Relaxed crystal structures

NiIr2O5 (Cmcm), relaxed in r2SCAN+U:
{"group": "Cmcm", "cell": {"a": 3.182, "b": 5.509, "c": 20.523}, "sites": [["Ni", "4c", 0, 0.0063, 0.25], ["Ir", "8f", 0, 0.3283, 0.602], ["O", "4c", 0, 0.339, 0.25], ["O", "8f", 0, 0.0061, 0.1464], ["O", "8f", 0, 0.3369, 0.0615]]}

NiIr2O5 (C2/c), relaxed in r2SCAN+U:
{"group": "C2/c", "cell": {"a": 9.537, "b": 5.216, "c": 7.33, "beta": 109.49}, "sites": [["Ni", "4a", 0, 0, 0], ["Ir", "8f", 0.1198, 0.499, 0.2148], ["O", "4e", 0, 0.8104, 0.25], ["O", "8f", 0.0897, 0.3429, 0.4542], ["O", "8f", 0.1932, 0.162, 0.1574]]}

NiIr2O5 (Pnnm), relaxed in r2SCAN+U:
{"group": "Pnnm", "cell": {"a": 22.776, "b": 4.723, "c": 3.121}, "sites": [["Ni", "2a", 0, 0, 0], ["Ni", "2d", 0, 0.5, 0.5], ["Ir", "4g", 0.1086, 0.6417, 0], ["Ir", "4g", 0.2025, 0.1456, 0.5], ["O", "4g", 0.046, 0.3497, 0], ["O", "4g", 0.06, 0.8203, 0.5], ["O", "4g", 0.163, 0.9647, 0], ["O", "4g", 0.1478, 0.4657, 0.5], ["O", "4g", 0.2419, 0.3268, 0]]}

NiIr2O5 (Cm), relaxed in r2SCAN+U:
{"group": "Cm", "cell": {"a": 111.635, "b": 3.137, "c": 4.711, "beta": 90.52}, "sites": [["Ir", "2a", 0.0003, 0, 0], ["Ir", "2a", 0.0194, 0.5, 0.5098], ["Ir", "2a", 0.0388, 0, 0.0137], ["Ir", "2a", 0.0581, 0.5, 0.5183], ["Ir", "2a", 0.0775, 0, 0.0226], ["Ir", "2a", 0.0968, 0.5, 0.5269], ["Ir", "2a", 0.1162, 0, 0.0311], ["Ir", "2a", 0.1356, 0.5, 0.5353], ["Ir", "2a", 0.1549, 0, 0.0395], ["Ir", "2a", 0.1743, 0.5, 0.5437], ["Ir", "2a", 0.1936, 0, 0.0479], ["Ir", "2a", 0.213, 0.5, 0.5521], ["Ir", "2a", 0.2323, 0, 0.0563], ["Ir", "2a", 0.2517, 0.5, 0.5606], ["Ir", "2a", 0.271, 0, 0.0647], ["Ir", "2a", 0.2904, 0.5, 0.5689], ["Ir", "2a", 0.3097, 0, 0.0732], ["Ir", "2a", 0.3291, 0.5, 0.5771], ["Ir", "2a", 0.3484, 0, 0.0823], ["Ir", "2a", 0.3676, 0.5, 0.5813], ["O", "2a", 0.9905, 0.5, 0.174], ["O", "2a", 0.0081, 0.5, 0.8252], ["O", "2a", 0.0115, 0, 0.3248], ["O", "2a", 0.0273, 0, 0.6948], ["O", "2a", 0.0309, 0.5, 0.1962], ["O", "2a", 0.0466, 0.5, 0.8309], ["O", "2a", 0.0503, 0, 0.332], ["O", "2a", 0.0659, 0, 0.7048], ["O", "2a", 0.0697, 0.5, 0.206], ["O", "2a", 0.0853, 0.5, 0.8392], ["O", "2a", 0.0891, 0, 0.3401], ["O", "2a", 0.1046, 0, 0.7138], ["O", "2a", 0.1084, 0.5, 0.2147], ["O", "2a", 0.124, 0.5, 0.8476], ["O", "2a", 0.1278, 0, 0.3484], ["O", "2a", 0.1433, 0, 0.7222], ["O", "2a", 0.1471, 0.5, 0.223], ["O", "2a", 0.1627, 0.5, 0.856], ["O", "2a", 0.1665, 0, 0.3569], ["O", "2a", 0.182, 0, 0.7306], ["O", "2a", 0.1858, 0.5, 0.2314], ["O", "2a", 0.2014, 0.5, 0.8644], ["O", "2a", 0.2052, 0, 0.3653], ["O", "2a", 0.2207, 0, 0.739], ["O", "2a", 0.2245, 0.5, 0.2398], ["O", "2a", 0.2401, 0.5, 0.8729], ["O", "2a", 0.2439, 0, 0.3736], ["O", "2a", 0.2594, 0, 0.7475], ["O", "2a", 0.2632, 0.5, 0.2482], ["O", "2a", 0.2788, 0.5, 0.8813], ["O", "2a", 0.2826, 0, 0.3821], ["O", "2a", 0.2982, 0, 0.7557], ["O", "2a", 0.3019, 0.5, 0.2563], ["O", "2a", 0.3175, 0.5, 0.8904], ["O", "2a", 0.3213, 0, 0.3912], ["O", "2a", 0.3369, 0, 0.7623], ["O", "2a", 0.3405, 0.5, 0.2626], ["O", "2a", 0.3564, 0.5, 0.9024], ["O", "2a", 0.3596, 0, 0.405], ["O", "2a", 0.3773, 0, 0.7516], ["O", "2a", 0.3799, 0.5, 0.2818], ["Ni", "2a", 0.388, 0, 0.1062], ["Ni", "2a", 0.3912, 0.5, 0.5969], ["O", "2a", 0.4012, 0, 0.4457], ["O", "2a", 0.4004, 0.5, 0.9524], ["Ni", "2a", 0.4117, 0, 0.7963], ["Ni", "2a", 0.412, 0.5, 0.2865], ["O", "2a", 0.423, 0, 0.1352], ["O", "2a", 0.4228, 0.5, 0.6368], ["Ni", "2a", 0.4339, 0, 0.4809], ["Ni", "2a", 0.434, 0.5, 0.9781], ["O", "2a", 0.4451, 0, 0.8222], ["O", "2a", 0.4449, 0.5, 0.3252], ["Ni", "2a", 0.456, 0, 0.1687], ["Ni", "2a", 0.4561, 0.5, 0.6659], ["O", "2a", 0.4673, 0, 0.5034], ["O", "2a", 0.4668, 0.5, 0.0189], ["Ni", "2a", 0.4777, 0, 0.8544], ["Ni", "2a", 0.4786, 0.5, 0.3552], ["O", "2a", 0.4873, 0.5, 0.7167]]}

NiIr2O5 (Pmn21), relaxed in r2SCAN+U:
{"group": "Pmn2_1", "cell": {"a": 3.135, "b": 60.626, "c": 4.351}, "sites": [["Ir", "2a", 0.5, 0.0191, 0.5015], ["Ir", "2a", 0, 0.0572, 0.0014], ["Ir", "2a", 0.5, 0.0953, 0.5014], ["Ir", "2a", 0, 0.1334, 0.0012], ["Ir", "2a", 0.5, 0.1715, 0.501], ["Ir", "2a", 0, 0.2096, 0.0008], ["Ir", "2a", 0.5, 0.2477, 0.5012], ["Ir", "2a", 0, 0.2858, 0.0001], ["Ir", "2a", 0.5, 0.3239, 0.5029], ["Ir", "2a", 0, 0.3617, 0], ["O", "2a", 0, 0.0049, 0.3028], ["O", "2a", 0, 0.0332, 0.7], ["O", "2a", 0.5, 0.043, 0.2], ["O", "2a", 0.5, 0.0713, 0.8027], ["O", "2a", 0, 0.0811, 0.3027], ["O", "2a", 0, 0.1094, 0.7], ["O", "2a", 0.5, 0.1192, 0.2], ["O", "2a", 0.5, 0.1475, 0.8024], ["O", "2a", 0, 0.1573, 0.3024], ["O", "2a", 0, 0.1856, 0.6999], ["O", "2a", 0.5, 0.1954, 0.2], ["O", "2a", 0.5, 0.2237, 0.8013], ["O", "2a", 0, 0.2336, 0.3014], ["O", "2a", 0, 0.2617, 0.7018], ["O", "2a", 0.5, 0.2718, 0.2023], ["O", "2a", 0.5, 0.2995, 0.795], ["O", "2a", 0, 0.3102, 0.2955], ["O", "2a", 0, 0.3363, 0.7221], ["O", "2a", 0.5, 0.349, 0.2177], ["O", "2a", 0.5, 0.3733, 0.7522], ["O", "2a", 0, 0.3932, 0.1836], ["Ni", "2a", 0, 0.396, 0.6371], ["Ni", "2a", 0.5, 0.4156, 0.1441], ["O", "2a", 0.5, 0.4181, 0.6473], ["O", "2a", 0, 0.4403, 0.1437], ["Ni", "2a", 0, 0.4416, 0.6437], ["Ni", "2a", 0.5, 0.4641, 0.1436], ["O", "2a", 0.5, 0.4648, 0.6433], ["O", "2a", 0, 0.4879, 0.1433], ["Ni", "2a", 0, 0.4885, 0.6435]]}

NiIr2O5 (Cc), relaxed in r2SCAN+U:
{"group": "Cc", "cell": {"a": 9.745, "b": 5.305, "c": 7.058, "beta": 109.98}, "sites": [["Ir", "4a", 0, 0.0048, 0], ["Ir", "4a", 0.1209, 0.4932, 0.2243], ["Ni", "4a", 0.8631, 0.4881, 0.2885], ["O", "4a", 0.0035, 0.813, 0.2513], ["O", "4a", 0.0989, 0.3291, 0.4671], ["O", "4a", 0.923, 0.3415, 0.059], ["O", "4a", 0.184, 0.1621, 0.1548], ["O", "4a", 0.8119, 0.1472, 0.3554]]}

NiIr2O5 (Cmcm), relaxed in r2SCAN+U:
{"group": "Cmcm", "cell": {"a": 3.928, "b": 9.926, "c": 9.758}, "sites": [["Ni", "4c", 0, 0.1944, 0.25], ["Ir", "8f", 0, 0.1406, 0.5607], ["O", "4c", 0, 0.76, 0.25], ["O", "8f", 0, 0.0518, 0.1138], ["O", "8f", 0, 0.3194, 0.057]]}

NiIr2O5 (C2/m), relaxed in r2SCAN+U:
{"group": "I2/m", "cell": {"a": 6.958, "b": 4.008, "c": 6.634, "beta": 92.28}, "sites": [["Ni", "2a", 0, 0, 0], ["Ir", "4i", 0.1961, 0, 0.4189], ["O", "2b", 0, 0.5, 0], ["O", "4i", 0.2287, 0.5, 0.3806], ["O", "4i", 0.5656, 0.5, 0.1777]]}

MgTi2O5 (C2/m), no spin, relaxed in r2SCAN+U:
{"group": "I2/m", "cell": {"a": 6.767, "b": 3.936, "c": 6.511, "beta": 88.85}, "sites": [["Mg", "2a", 0, 0, 0], ["Ti", "4i", 0.2004, 0, 0.4327], ["O", "2b", 0, 0.5, 0], ["O", "4i", 0.2315, 0.5, 0.3877], ["O", "4i", 0.5685, 0.5, 0.1751]]}

NiIr2O5 (Cm), relaxed in r2SCAN+U:
{"group": "Cm", "cell": {"a": 22.627, "b": 3.122, "c": 4.783, "beta": 86.98}, "sites": [["Ni", "2a", 0.006, 0, 0], ["Ni", "2a", 0.9822, 0.5, 0.516], ["Ir", "2a", 0.1019, 0, 0.5991], ["Ir", "2a", 0.1962, 0.5, 0.0799], ["Ir", "2a", 0.2908, 0, 0.5576], ["Ir", "2a", 0.3849, 0.5, 0.0288], ["O", "2a", 0.0337, 0, 0.3609], ["O", "2a", 0.0547, 0.5, 0.7957], ["O", "2a", 0.1577, 0, 0.9048], ["O", "2a", 0.1396, 0.5, 0.4073], ["O", "2a", 0.2351, 0, 0.2537], ["O", "2a", 0.2516, 0.5, 0.7481], ["O", "2a", 0.3452, 0, 0.8635], ["O", "2a", 0.3303, 0.5, 0.3665], ["O", "2a", 0.4322, 0, 0.1795], ["O", "2a", 0.4459, 0.5, 0.7214]]}

NiIr2O5 (Pnma), relaxed in r2SCAN+U:
{"group": "Pnma", "cell": {"a": 22.596, "b": 3.151, "c": 4.745}, "sites": [["Ni", "4c", 0.0182, 0.25, 0.733], ["Ir", "4c", 0.1086, 0.75, 0.2403], ["Ir", "4c", 0.2027, 0.25, 0.7365], ["O", "4c", 0.0616, 0.25, 0.0823], ["O", "4c", 0.049, 0.75, 0.5418], ["O", "4c", 0.1485, 0.25, 0.4133], ["O", "4c", 0.163, 0.75, 0.9147], ["O", "4c", 0.2423, 0.75, 0.5588]]}

NiIr2O5 (C2/m), relaxed in r2SCAN+U:
{"group": "C2/m", "cell": {"a": 112.557, "b": 3.136, "c": 4.712, "beta": 90.72}, "sites": [["Ir", "4i", 0.2617, 0, 0.0466], ["Ir", "4i", 0.2808, 0.5, 0.5546], ["Ir", "4i", 0.3, 0, 0.0601], ["Ir", "4i", 0.3192, 0.5, 0.5658], ["Ir", "4i", 0.3384, 0, 0.0717], ["Ir", "4i", 0.3576, 0.5, 0.5774], ["Ir", "4i", 0.3768, 0, 0.0833], ["Ir", "4i", 0.396, 0.5, 0.5887], ["Ir", "4i", 0.4152, 0, 0.0955], ["Ir", "4i", 0.4342, 0.5, 0.596], ["O", "4i", 0.2526, 0.5, 0.2077], ["O", "4i", 0.2693, 0.5, 0.8613], ["O", "4i", 0.2732, 0, 0.3648], ["O", "4i", 0.2885, 0, 0.7419], ["O", "4i", 0.2923, 0.5, 0.2429], ["O", "4i", 0.3077, 0.5, 0.877], ["O", "4i", 0.3115, 0, 0.3784], ["O", "4i", 0.3269, 0, 0.7533], ["O", "4i", 0.3307, 0.5, 0.2545], ["O", "4i", 0.3461, 0.5, 0.889], ["O", "4i", 0.3499, 0, 0.3902], ["O", "4i", 0.3653, 0, 0.7648], ["O", "4i", 0.3691, 0.5, 0.2658], ["O", "4i", 0.3846, 0.5, 0.9012], ["O", "4i", 0.3882, 0, 0.4022], ["O", "4i", 0.4038, 0, 0.7745], ["O", "4i", 0.4073, 0.5, 0.2751], ["O", "4i", 0.4231, 0.5, 0.9163], ["O", "4i", 0.4263, 0, 0.4191], ["O", "4i", 0.4438, 0, 0.767], ["O", "4i", 0.4464, 0.5, 0.2974], ["Ni", "4i", 0.4545, 0, 0.1226], ["Ni", "4i", 0.4576, 0.5, 0.6139], ["O", "4i", 0.4675, 0, 0.4633], ["O", "4i", 0.4668, 0.5, 0.9696], ["Ni", "4i", 0.478, 0, 0.8145], ["Ni", "4i", 0.4782, 0.5, 0.3056], ["O", "4i", 0.4891, 0, 0.155], ["O", "4i", 0.489, 0.5, 0.6555], ["Ni", "2a", 0, 0, 0], ["Ni", "2d", 0, 0.5, 0.5]]}

NiIr2O5 (Cmc21), relaxed in r2SCAN+U:
{"group": "Cmc2_1", "cell": {"a": 3.123, "b": 67.49, "c": 4.725}, "sites": [["Ni", "4a", 0, 0.0008, 0], ["Ni", "4a", 0, 0.4603, 0.4978], ["Ni", "4a", 0, 0.4648, 1], ["Ir", "4a", 0, 0.074, 0.4926], ["Ir", "4a", 0, 0.1379, 0.4922], ["Ir", "4a", 0, 0.202, 0.4923], ["Ir", "4a", 0, 0.266, 0.4922], ["Ir", "4a", 0, 0.3301, 0.4926], ["Ir", "4a", 0, 0.3942, 0.4931], ["O", "4a", 0, 0.0253, 0.2442], ["O", "4a", 0, 0.0494, 0.7417], ["O", "4a", 0, 0.0936, 0.1867], ["O", "4a", 0, 0.1184, 0.8034], ["O", "4a", 0, 0.1571, 0.1787], ["O", "4a", 0, 0.1828, 0.8066], ["O", "4a", 0, 0.2211, 0.1777], ["O", "4a", 0, 0.2469, 0.8067], ["O", "4a", 0, 0.2851, 0.1778], ["O", "4a", 0, 0.3109, 0.8065], ["O", "4a", 0, 0.3493, 0.1797], ["O", "4a", 0, 0.3748, 0.8045], ["O", "4a", 0, 0.4141, 0.1908], ["O", "4a", 0, 0.4388, 0.7937], ["O", "4a", 0, 0.4881, 0.2559]]}
